Relaxed structures: amorphous SiO2/HfO2 with an oxide layer of 75% Sn and 25% Dy

Each slab has the added oxide between SiO2 below and HfO2 above. Learned potentials melted, quenched and relaxed it. DFT then relaxed only its middle, for up to 12 steps.

A slab (Dy2Hf24O111Si24Sn6), relaxed in r2SCAN:
167
Lattice="10.5 0 0 0 10.5 0 0 0 29" pbc="T T F"
O 1.002 2.716 5.114
O 2.278 7.878 5.135
O 2.104 0.169 5.176
O 9.487 4.816 5.231
O 1.642 5.239 5.242
O 3.65 2.209 5.379
O 10.461 9.365 5.438
Si 2.14 1.703 5.728
Si 0.465 4.179 5.656
Si 1.547 9.244 5.717
O 4.192 6.049 5.821
Si 2.596 6.413 5.84
O 9.032 7.354 5.822
O 7.857 9.764 5.784
O 6.905 5.936 5.879
O 5.622 3.816 5.978
Si 8.516 5.862 6.092
O 6.033 1.217 6.15
Si 9.152 8.893 6.25
Si 4.952 2.414 6.326
Si 5.515 5.344 6.493
Si 6.982 0.121 6.853
O 0.287 3.91 7.246
O 1.738 9.137 7.321
O 2.01 1.713 7.364
O 2.138 6.531 7.395
O 8.753 5.523 7.656
O 6.092 9.52 7.683
O 8.085 0.843 7.836
O 4.447 2.524 7.877
O 9.304 9.105 7.885
O 5.449 5.414 8.129
O 3.814 0.083 8.244
Si 2.284 7.912 8.218
Si 9.769 4.477 8.346
Si 3.244 1.565 8.407
O 3.886 8.082 8.466
Si 4.805 9.402 8.654
Si 8.748 10.249 8.872
O 8.953 3.321 9.091
O 0.164 5.258 9.425
O 1.504 7.899 9.628
Si 5.621 5.166 9.694
O 9.76 0.478 9.865
O 2.745 1.771 9.925
O 7.815 9.359 9.879
O 6.755 4.128 10.136
O 8.824 6.851 10.134
O 4.281 4.461 10.194
O 5.054 9.711 10.304
Si 8.194 3.572 10.505
O 5.857 6.588 10.456
Si 9.907 5.798 10.735
Si 8.487 8.249 10.843
O 1.913 4.002 10.977
Si 1.731 7.388 11.14
O 8.185 2.147 11.237
O 0.381 2.165 11.238
Si 1.958 2.403 11.214
O 3.047 6.468 11.207
Si 9.564 1.297 11.259
Si 3.204 4.863 11.304
O 9.038 4.622 11.425
O 9.883 8.741 11.446
O 0.516 6.456 11.704
Si 5.237 9.824 11.932
Si 6.13 7.032 11.99
O 7.47 7.916 12.056
O 2.005 8.611 12.175
O 6.616 0.026 12.342
O 5.011 8.201 12.414
O 2.554 1.847 12.595
O 9.546 0.538 12.689
O 3.584 4.374 12.769
O 6.209 5.804 12.986
Hf 0.082 9.362 13.147
O 4.076 10.312 13.066
Sn 3.335 8.509 13.802
Sn 7.686 10.335 14.039
Sn 4.851 4.931 14.085
Sn 3.523 1.706 14.319
O 5.328 2.897 14.312
O 9.113 8.973 14.297
O 3.67 6.646 14.394
O 1.365 8.619 14.573
O 6.213 9.46 14.953
O 8.289 1.395 15.058
O 1.969 0.713 15.302
O 3.163 3.237 15.681
O 3.581 8.998 15.776
O 5.242 5.085 16.009
O 4.577 1.125 16.163
Sn 5.265 3.071 16.446
Hf 1.503 9.471 16.41
Dy 3.638 6.698 16.623
Hf 5.391 9.777 16.694
Sn 8.646 1.46 16.977
Dy 1.99 2.09 17.138
O 10.263 10.369 17.19
O 7.128 2.89 17.342
O 10.295 2.666 17.396
O 1.866 7.764 17.449
O 7.233 10.447 17.405
O 5.146 7.891 17.515
O 2.093 0.031 18.167
O 1.899 3.909 18.274
O 4.905 3.663 18.355
O 7.185 6.768 18.677
O 5.045 10.495 18.703
O 3.517 6.023 18.879
O 10.309 6.912 18.922
O 8.717 1.294 19.049
Hf 10.384 0.026 19.238
Hf 0.022 3.644 19.225
Hf 6.868 3.675 19.316
O 8.728 4.416 19.358
Hf 1.764 7.176 19.421
Hf 5.282 7.171 19.385
Hf 7.026 0.069 19.454
O 3.275 2 19.599
O 8.802 9.286 19.605
Hf 3.312 3.966 19.654
Hf 3.349 10.458 19.739
Hf 8.634 7.292 19.752
O 3.565 8.44 19.792
O 0.578 1.844 20.057
O 6.35 1.907 20.127
O 1 9.03 20.126
O 1.202 5.206 20.18
O 5.789 5.226 20.169
O 6.286 8.775 20.194
O 2.299 0.107 21.736
O 7.546 0.103 21.724
O 2.303 3.604 21.742
O 7.549 3.61 21.726
O 2.3 7.1 21.735
O 7.548 7.101 21.73
O 5.02 0.095 21.924
O 10.275 0.105 21.925
O 5.025 3.598 21.933
O 10.276 3.602 21.93
O 5.023 7.096 21.93
O 10.274 7.103 21.924
Hf 6.136 1.847 22.208
Hf 0.893 1.853 22.224
Hf 6.142 5.348 22.218
Hf 0.894 5.353 22.221
Hf 6.137 8.848 22.213
Hf 0.891 8.852 22.215
Hf 3.555 0.095 23.321
Hf 8.802 0.102 23.309
Hf 3.558 3.595 23.326
Hf 8.803 3.602 23.313
Hf 3.555 7.094 23.321
Hf 8.806 7.102 23.312
O 2.263 1.847 23.699
O 4.707 1.842 23.743
O 7.511 1.855 23.675
O 9.951 1.851 23.745
O 4.707 5.344 23.748
O 2.263 5.354 23.698
O 7.513 5.353 23.692
O 9.953 5.354 23.739
O 4.706 8.845 23.746
O 2.264 8.852 23.687
O 7.511 8.858 23.682
O 9.953 8.852 23.738

A slab (Dy2Hf24O111Si24Sn6), relaxed in r2SCAN:
167
Lattice="10.5 0 0 0 10.5 0 0 0 29" pbc="T T F"
O 3.56 4.599 5.042
O 1.228 3.155 5.245
O 6.222 5.467 5.297
O 5.62 2.829 5.369
O 1.014 5.761 5.395
O 0.452 0.403 5.64
Si 5.069 4.354 5.689
Si 2.032 4.522 5.694
O 8.871 6.285 5.71
O 6.392 0.08 5.753
O 6.923 8.059 5.818
O 0.21 8.219 5.9
Si 7.275 6.494 6.051
Si 0.953 1.858 6.206
Si 10.4 6.647 6.197
Si 6.131 1.59 6.321
Si 7.186 9.444 6.632
Si 10.399 9.663 6.573
O 8.786 9.761 6.743
O 2.431 1.623 6.816
O 7.603 1.926 6.88
O 10.278 2.245 7.26
O 4.848 4.446 7.296
O 2.263 4.556 7.306
O 5.017 1.381 7.474
O 8.531 4.134 7.636
O 7.056 6.276 7.643
Si 8.781 2.547 7.768
O 0.083 6.417 7.807
Si 3.51 1.493 8.008
O 0.661 9.747 8.018
O 6.623 9.384 8.168
Si 3.548 4.322 8.265
Si 7.683 5.137 8.574
O 3.064 0.186 8.817
O 3.448 2.837 8.912
O 8.59 2.097 9.299
Si 10.149 6.516 9.327
Si 1.618 10.113 9.296
O 6.532 4.557 9.516
O 3.497 5.336 9.506
O 8.793 5.701 9.57
O 9.854 8.048 9.747
Si 6.513 9.326 9.802
O 0.865 0.571 10.312
O 0.751 5.872 10.307
O 2.229 8.899 10.318
O 4.972 9.188 10.342
O 7.313 0.09 10.412
O 7.363 8.145 10.5
Si 7.758 1.603 10.595
O 6.341 2.37 10.808
Si 6.311 3.973 11.004
Si 3.638 5.43 11.133
Si 8.886 8.081 11.074
Si 3.657 8.607 11.112
O 3.812 7.028 11.354
O 4.895 4.493 11.515
Si 0.731 5.377 11.836
O 8.707 1.967 11.881
O 9.008 6.696 11.897
O 7.517 4.302 12.049
O 2.318 4.842 11.961
O 9.639 9.098 12.133
O 10.233 4.146 12.205
Dy 1.017 10.233 12.227
Si 8.806 3.447 12.581
O 3.308 9.321 12.591
O 0.826 6.494 13.046
O 1.345 1.22 13.635
O 4.215 5.703 13.674
Sn 9.537 7.429 13.679
O 7.755 8.271 13.855
O 8.623 3.254 14.201
O 5.581 10.335 14.331
Dy 2.25 5.468 14.502
O 9.109 5.752 14.613
Sn 3.952 9.217 14.566
O 2.448 8.052 15.045
O 10.384 8.576 15.103
O 3.655 1.674 15.233
Sn 5.311 5.822 15.229
O 5.296 7.819 15.229
Si 8.482 4.478 15.275
Sn 1.651 1.909 15.421
O 1.126 3.824 15.604
Sn 7.098 8.649 15.589
O 6.877 4.734 15.724
Sn 5.305 0.991 15.981
Si 1.093 7.991 16.015
O 0.913 6.369 16.101
O 3.784 5.192 16.274
O 7.147 10.47 16.417
O 0.64 0.701 16.532
O 4.179 9.884 16.616
O 9.006 4.215 16.805
O 7.572 7.193 16.819
Hf 0.629 4.805 17.481
O 1.255 8.652 17.481
O 2.385 3.535 17.887
O 5.634 1.392 17.954
Hf 7.466 5.469 17.962
O 5.758 4.069 18.113
O 5.449 6.502 18.071
O 9.193 1.334 18.225
Hf 3.899 5.024 18.341
O 2.077 6.047 18.338
O 9.476 6.066 18.349
Hf 0.352 10.44 18.348
Hf 7.571 0.118 18.422
O 2.295 0.748 18.528
O 8.934 9.233 18.544
Hf 4.118 10.393 18.617
O 6.048 9.425 19.023
O 0.355 3.683 19.284
O 3.68 8.747 19.541
Hf 2.196 2.478 19.608
O 7.684 3.857 19.581
Hf 5.784 2.759 19.651
Hf 2.033 7.554 19.659
Hf 5.51 7.607 19.679
Hf 9.406 7.551 19.673
Hf 9.243 2.632 19.756
O 0.553 8.914 19.848
O 3.939 3.649 19.897
O 7.429 6.744 19.931
O 7.385 1.268 20.133
O 0.428 1.231 20.165
O 4.17 1.197 20.168
O 3.927 6.336 20.171
O 0.467 6.42 20.315
O 2.208 2.37 21.824
O 5.711 2.374 21.821
O 9.203 2.377 21.825
O 2.224 7.62 21.817
O 5.718 7.623 21.817
O 9.21 7.624 21.823
O 2.217 5.093 22.016
O 5.717 5.095 22.019
O 9.217 5.098 22.026
O 2.213 10.345 22.013
O 5.717 10.348 22.012
O 9.215 10.347 22.015
Hf 0.464 0.96 22.306
Hf 3.965 0.962 22.301
Hf 7.465 0.966 22.304
Hf 0.469 6.208 22.306
Hf 3.968 6.211 22.303
Hf 7.465 6.214 22.309
Hf 2.215 3.624 23.409
Hf 5.713 3.624 23.409
Hf 9.212 3.625 23.413
Hf 2.219 8.873 23.401
Hf 5.718 8.876 23.401
Hf 9.216 8.877 23.406
O 0.459 2.328 23.779
O 3.964 2.331 23.776
O 7.458 2.332 23.782
O 0.469 4.77 23.839
O 3.963 4.774 23.834
O 7.463 4.775 23.838
O 0.474 7.579 23.773
O 3.972 7.581 23.774
O 7.462 7.583 23.781
O 0.467 10.02 23.832
O 3.966 10.024 23.826
O 7.468 10.026 23.829

A slab (Dy2Hf24O111Si24Sn6), relaxed in r2SCAN:
167
Lattice="10.5 0 0 0 10.5 0 0 0 29" pbc="T T F"
O 8.038 7.598 5.093
O 9.515 9.741 5.116
O 1.297 8.131 5.178
O 1.598 0.231 5.343
O 1.614 5.299 5.296
O 8.597 4.931 5.479
O 2.584 2.646 5.592
O 6.602 9.758 5.572
Si 8.099 9.102 5.723
Si 0.568 9.525 5.676
Si 1.216 6.733 6.019
O 4.185 0.449 6.054
O 0.085 3.268 6.09
Si 1.607 3.85 6.1
Si 8.619 6.443 6.057
Si 2.69 1.112 6.175
O 10.165 6.702 6.458
Si 9.147 3.828 6.554
O 7.977 2.748 6.72
Si 5.559 10.349 6.712
O 8.351 9.051 7.335
O 0.426 9.484 7.302
O 7.773 6.522 7.43
O 2.138 6.81 7.354
O 6.371 1.012 7.459
O 2.039 4.202 7.619
O 2.243 1.185 7.745
O 9.152 0.88 7.92
Si 7.746 1.691 7.915
O 5.19 9.317 7.943
O 9.245 4.48 8.062
Si 9.56 9.828 8.09
Si 2.451 5.575 8.367
Si 8.066 5.465 8.61
O 4.051 5.562 8.612
O 6.657 4.666 8.689
Si 2.577 1.099 9.309
O 4.085 0.596 9.52
O 7.544 2.106 9.45
Si 5.142 9.846 9.507
Si 5.269 4.95 9.554
O 9.539 9.225 9.57
O 1.606 5.901 9.685
O 8.697 6.125 9.906
O 1.5 0.096 10.016
O 6.624 10.278 9.993
O 2.312 2.48 10.139
O 4.548 3.674 10.258
O 4.484 8.717 10.501
Si 7.253 1.183 10.784
O 5.766 5.754 10.922
Si 3.212 3.36 11.146
Si 9.244 9.23 11.138
Si 1.683 6.022 11.29
O 8.519 0.152 11.539
O 5.824 1.456 11.526
Si 9.042 6.369 11.451
Si 1.342 10.318 11.597
O 2.391 4.625 11.741
O 8.554 7.903 11.715
O 8.011 2.47 11.761
O 0.128 6.153 11.789
O 2.669 7.228 11.767
Si 3.687 8.515 11.904
O 0.197 9.222 11.855
O 2.727 9.812 12.22
O 8.055 5.403 12.284
Si 6.433 5.338 12.364
O 0.847 1.115 12.473
O 3.722 2.575 12.484
Si 5.332 2.372 12.722
Sn 9.432 1.794 12.791
O 5.997 3.855 12.936
O 4.681 8.53 13.174
O 5.951 6.221 13.604
O 10.449 3.196 13.751
O 5.627 1.588 14.082
O 9.464 0.613 14.465
Dy 1.188 1.266 14.773
Sn 4.922 7.387 14.779
O 2.979 7.292 15.121
O 3.165 0.397 15.199
O 8.279 5.362 15.153
Sn 9.933 4.248 15.388
O 8.206 2.842 15.701
Sn 6.757 4.328 15.711
Hf 5.019 0.863 15.763
O 0.553 5.756 15.804
Sn 2.658 9.016 15.965
Sn 8.412 0.942 16.113
O 0.882 9.893 16.103
O 6.781 10.361 16.123
O 0.541 2.681 16.23
O 5.666 6.076 16.203
O 4.731 9.085 16.257
O 5.461 2.932 16.383
O 9.584 0.825 17.729
O 4.58 0.982 17.833
Dy 0.629 6.222 17.827
O 7.138 4.439 17.895
O 9.778 4.372 17.864
O 2.116 8.336 17.859
O 7.213 8.068 18.041
O 9.937 8.12 18.005
O 1.749 1.034 18.148
O 1.928 4.321 18.083
Hf 6.066 6.305 18.22
Hf 0.507 9.79 18.224
O 7.033 1.116 18.259
Hf 0.606 2.801 18.252
Hf 5.888 9.664 18.325
Hf 5.771 2.815 18.483
O 4.742 7.686 18.65
O 4.772 4.822 18.732
Hf 8.557 4.504 19.518
Hf 3.169 0.991 19.561
Hf 8.612 7.993 19.558
Hf 3.115 8.157 19.645
Hf 8.463 1.001 19.659
O 9.629 2.671 19.724
Hf 3.085 4.399 19.656
O 9.639 6.213 19.707
O 4.367 9.847 19.726
O 4.308 2.64 19.821
O 9.637 9.844 19.824
O 7.111 6.216 20.003
O 2.217 6.305 19.965
O 1.803 9.743 20.034
O 7.079 9.734 20.033
O 1.819 2.736 20.096
O 7.095 2.88 20.082
O 3.022 1.016 21.728
O 8.273 1.015 21.732
O 3.02 4.516 21.73
O 8.272 4.515 21.734
O 3.022 8.015 21.727
O 8.274 8.014 21.732
O 0.494 1.015 21.92
O 5.744 1.016 21.924
O 0.492 4.516 21.925
O 5.742 4.513 21.924
O 0.493 8.016 21.924
O 5.746 8.014 21.923
Hf 1.608 2.767 22.211
Hf 6.86 2.765 22.216
Hf 1.607 6.267 22.211
Hf 6.859 6.263 22.215
Hf 1.609 9.765 22.209
Hf 6.86 9.765 22.214
Hf 4.272 1.014 23.314
Hf 9.525 1.014 23.315
Hf 4.271 4.513 23.315
Hf 9.522 4.514 23.318
Hf 4.272 8.014 23.311
Hf 9.523 8.015 23.317
O 0.17 2.763 23.738
O 2.977 2.767 23.686
O 5.419 2.764 23.741
O 8.229 2.767 23.691
O 0.17 6.266 23.739
O 2.976 6.27 23.685
O 5.417 6.263 23.736
O 8.227 6.266 23.69
O 0.171 9.765 23.737
O 2.978 9.768 23.684
O 5.419 9.763 23.737
O 8.228 9.768 23.689

A slab (Dy2Hf24O111Si24Sn6), relaxed in r2SCAN:
167
Lattice="10.5 0 0 0 10.5 0 0 0 29" pbc="T T F"
O 3.55 8.438 5.015
O 6.117 7.909 5.077
O 8.722 7.001 5.248
O 0.806 8.001 5.21
O 2.307 5.9 5.457
Si 2.321 7.546 5.638
O 5.354 0.035 5.675
O 6.654 5.325 5.718
Si 4.986 8.916 5.702
Si 7.18 6.887 5.808
O 6.625 2.439 6.079
Si 10.06 7.42 6.114
O 7.717 10.283 6.543
Si 6.469 0.862 6.599
O 0.992 3.598 6.651
Si 6.401 3.985 6.66
Si 1.484 5.181 6.705
O 0.138 6.085 6.875
O 4.889 4.062 7.23
O 9.618 8.591 7.166
O 7.299 7.582 7.293
O 2.421 7.739 7.252
O 4.834 8.659 7.308
Si 8.091 9.01 7.53
O 7.447 4.266 7.859
O 2.571 5.163 7.931
Si 1.266 2.675 7.985
O 0.709 1.144 8.098
Si 3.432 8.661 8.102
O 2.777 10.134 8.095
O 6.251 1.048 8.224
O 2.889 2.609 8.176
Si 3.678 4.028 8.296
Si 1.506 0.062 8.976
O 7.854 9.113 9.104
O 0.623 3.441 9.256
O 0.563 9.372 9.448
Si 7.36 4.374 9.504
O 3.635 8.167 9.598
Si 7.095 1.247 9.662
O 4 4.309 9.865
O 8.743 5.101 9.911
O 8.61 0.801 10.048
O 7.086 2.855 9.983
O 2.131 0.773 10.301
O 6.252 5.269 10.356
Sn 9.324 9.411 10.364
O 6.092 0.484 10.67
Si 0.665 3.711 10.823
Si 4.777 5.128 11.04
O 0.534 5.313 11.114
Si 9.472 5.912 11.119
O 9.341 7.488 11.078
Si 3.654 8.091 11.191
O 2.005 3.091 11.545
O 4.123 6.568 11.474
Si 2.518 1.563 11.628
O 9.908 2.976 11.563
O 2.178 8.54 11.77
O 4.636 9.184 11.865
Si 5.215 0.195 11.951
O 4.063 1.363 12.014
O 10.198 9.846 12.141
O 4.697 4.312 12.467
O 8.924 5.22 12.533
Si 1.25 9.604 12.53
O 1.708 0.716 12.795
Si 9.133 3.634 12.832
O 7.772 2.889 13.16
O 6.088 0.28 13.31
O 10.252 3.349 14.068
Si 4.378 4.21 14.063
O 1.208 9.294 14.121
Sn 6.689 1.791 14.369
O 2.788 3.561 14.365
O 1.904 6.548 14.438
Dy 0 0.787 14.553
Sn 0.882 4.879 14.69
O 5.298 3.073 14.795
O 4.476 5.524 14.941
O 9.853 6.096 15.132
Sn 0.319 7.798 15.104
O 8.395 1.116 15.217
O 9.543 9.344 15.357
O 3.628 0.992 15.967
O 4.296 8.875 16.007
O 6.114 0.553 16.087
Sn 2.595 2.62 16.192
Dy 3.439 6.929 16.164
Sn 7.875 9.91 16.212
O 0.978 1.433 16.353
O 1.553 4.404 16.525
Si 4.619 10.347 16.467
O 6.966 8.251 16.576
O 1.461 8.052 16.66
O 5.148 6.303 18.11
O 4.959 10.299 18.102
O 2.551 2.738 18.216
O 7.694 10.242 18.221
O 5.152 2.978 18.3
O 2.53 6.39 18.308
O 10.332 9.9 18.262
O 7.647 2.961 18.371
O 10.495 2.967 18.427
O 7.662 6.262 18.419
O 10.465 6.425 18.371
Hf 6.439 7.886 18.42
O 2.342 9.968 18.446
Hf 0.997 1.116 18.569
Hf 1.057 4.727 18.615
Hf 1.091 8.226 18.618
Hf 6.34 1.33 18.715
Hf 6.357 4.631 18.742
Hf 3.779 6.461 19.842
O 4.855 8.242 19.765
Hf 3.746 2.922 19.876
Hf 9.044 2.947 19.873
Hf 9.058 6.439 19.883
Hf 8.989 9.927 19.851
Hf 3.713 9.974 19.859
O 10.097 1.143 20.089
O 4.892 4.713 20.137
O 10.11 8.21 20.126
O 4.899 1.204 20.161
O 2.342 4.612 20.235
O 10.115 4.705 20.152
O 7.575 8.231 20.163
O 7.571 1.189 20.327
O 2.321 1.253 20.292
O 2.376 8.142 20.307
O 7.58 4.634 20.358
O 3.476 2.941 21.98
O 8.725 2.938 21.979
O 3.477 6.43 21.979
O 8.725 6.435 21.978
O 3.479 9.931 21.974
O 8.731 9.933 21.978
O 0.946 2.933 22.17
O 6.196 2.935 22.173
O 0.947 6.432 22.17
O 6.197 6.433 22.175
O 0.951 9.934 22.177
O 6.202 9.932 22.167
Hf 2.063 1.185 22.459
Hf 7.314 1.185 22.455
Hf 2.066 4.684 22.461
Hf 7.315 4.684 22.461
Hf 2.066 8.182 22.457
Hf 7.317 8.183 22.461
Hf 4.728 2.933 23.566
Hf 9.977 2.934 23.564
Hf 4.728 6.431 23.567
Hf 9.979 6.433 23.564
Hf 4.731 9.931 23.559
Hf 9.978 9.932 23.566
O 3.431 1.186 23.93
O 8.679 1.187 23.932
O 3.432 4.691 23.94
O 8.683 4.691 23.937
O 3.435 8.184 23.929
O 8.685 8.185 23.936
O 0.622 1.185 23.988
O 5.873 1.181 23.98
O 0.626 4.681 23.987
O 5.876 4.68 23.991
O 0.628 8.181 23.987
O 5.878 8.185 23.987

A slab (Dy2Hf24O111Si24Sn6), relaxed in r2SCAN:
167
Lattice="10.5 0 0 0 10.5 0 0 0 29" pbc="T T F"
O 10.174 3.996 5.125
O 0.719 6.55 5.193
O 10.313 9.225 5.286
O 7.575 3.194 5.427
O 9.475 1.37 5.516
O 2.319 4.42 5.504
O 6.128 1.006 5.603
Si 9.132 2.937 5.834
O 4.923 3.544 5.778
Si 0.816 5 5.757
Si 0.765 8.012 5.897
O 4.152 6.164 6.046
O 2.261 8.677 5.957
Si 6.217 2.586 6.104
Si 10.264 0.127 6.17
O 5.412 8.695 6.18
Si 3.755 4.588 6.276
O 3.888 0.28 6.356
O 1.303 0.606 6.386
Si 5.433 10.312 6.497
Si 2.505 10.096 6.759
Si 4.936 7.294 6.922
O 9.269 3.171 7.438
O 0.504 5.069 7.355
O 6.242 6.45 7.369
O 0.287 7.834 7.441
O 9.679 10.195 7.633
O 6.409 2.52 7.729
O 3.454 4.271 7.84
O 8.171 8.088 7.791
O 6.099 10.469 7.98
Si 9.75 4.507 8.223
O 4.032 7.667 8.226
Si 9.619 8.668 8.191
O 8.523 5.543 8.349
Si 7.463 6.754 8.362
O 2.544 9.824 8.351
Si 6.594 1.3 8.791
Si 2.213 4.583 8.824
O 8.136 1.146 9.222
O 1.761 6.015 9.287
Si 3.333 8.739 9.277
O 1.895 3.232 9.53
O 10.166 4.138 9.705
O 10.121 8.153 9.675
O 0.211 1.377 9.842
O 6.788 7.039 9.78
O 5.805 1.701 10.139
Si 0.922 7.222 10.184
O 2.202 8.181 10.28
O 4.445 9.341 10.268
Si 9.2 1.141 10.439
Si 0.462 2.893 10.493
Si 6.555 6.707 11.348
O 9.359 2.515 11.399
O 5.427 5.497 11.429
O 0.437 6.372 11.425
O 8.787 0.058 11.546
Si 5.742 1.76 11.77
O 1.254 3.133 11.887
O 7.973 6.287 11.931
Si 4.813 9.278 11.863
O 4.665 2.951 12.104
O 5.883 8.031 12.058
O 5.476 0.227 12.228
Si 4.66 4.534 12.496
O 3.062 4.905 12.59
O 6.984 2.225 12.682
O 3.577 9.12 12.848
Sn 9.665 6.586 12.925
Sn 8.655 1.339 13.133
Si 1.728 4.117 13.055
O 10.371 8.394 13.233
O 0.361 4.88 13.628
O 5.372 4.81 13.944
O 10.409 1.058 14.004
O 1.992 3.209 14.42
O 8.562 6.399 14.53
O 8.093 10.358 14.488
O 3.321 7.019 14.607
Sn 10.306 9.629 14.715
Sn 3.453 8.975 14.845
Sn 5.157 6.482 14.92
O 4.446 0.31 15.075
O 8.649 2.78 15.057
O 1.757 10.005 15.179
Hf 0.052 3.386 15.269
O 5.723 8.433 15.307
Sn 6.378 10.491 15.45
Dy 2.665 1.506 15.735
O 6.45 1.933 16.212
O 9.969 8.337 16.221
Si 7.679 2.982 16.41
Hf 8.67 6.17 16.424
O 7.435 4.577 16.505
O 0.631 2.002 16.56
O 10.347 4.836 16.558
O 5.128 6.259 16.826
O 3.59 8.808 16.923
O 6.375 10.136 17.41
O 7.378 7.223 17.537
O 3.411 1.815 17.692
O 8.535 2.654 17.825
Hf 5.606 8.23 17.811
O 2.858 4.517 18.038
O 9.113 10.261 18.051
Hf 10.325 8.569 18.212
O 9.594 6.604 18.26
Hf 5.182 1.178 18.441
Hf 10.406 1.369 18.429
O 5.676 3.256 18.529
Hf 4.732 5.208 18.52
O 1.204 10.157 18.514
Dy 0.748 5.192 18.603
O 1.457 7.418 18.675
Hf 2.882 8.854 18.749
O 4.282 7.225 19.034
O 4.592 9.785 19.084
O 0.956 2.93 19.222
Hf 2.927 3.001 19.549
O 6.637 5.243 19.549
Hf 7.524 3.326 19.643
Hf 8.007 6.693 19.617
O 6.784 8.412 19.612
O 6.803 1.32 19.709
Hf 7.877 10.134 19.688
O 9.148 4.77 20.004
O 9.319 8.453 20.038
O 9.334 1.293 20.119
O 4.103 1.526 20.137
O 3.924 4.633 20.23
O 2.791 3.092 21.748
O 2.789 10.082 21.75
O 8.042 3.094 21.753
O 2.783 6.578 21.751
O 8.032 6.578 21.753
O 8.041 10.082 21.751
O 0.065 3.084 21.943
O 5.316 3.087 21.945
O 0.059 6.58 21.947
O 0.066 10.079 21.939
O 5.312 10.083 21.946
O 5.308 6.586 21.952
Hf 4.201 1.336 22.234
Hf 9.452 1.331 22.233
Hf 4.195 4.835 22.238
Hf 9.442 4.831 22.238
Hf 4.195 8.333 22.238
Hf 9.447 8.329 22.235
Hf 1.533 3.083 23.331
Hf 6.784 3.086 23.335
Hf 1.528 6.579 23.335
Hf 6.779 6.584 23.338
Hf 1.532 10.079 23.331
Hf 6.782 10.083 23.332
O 2.823 1.335 23.699
O 8.075 1.336 23.699
O 2.819 4.832 23.709
O 8.069 4.835 23.714
O 2.82 8.331 23.706
O 8.072 8.331 23.704
O 0.384 1.329 23.758
O 5.635 1.335 23.761
O 0.378 4.83 23.765
O 5.628 4.835 23.767
O 0.38 8.332 23.763
O 5.63 8.338 23.768
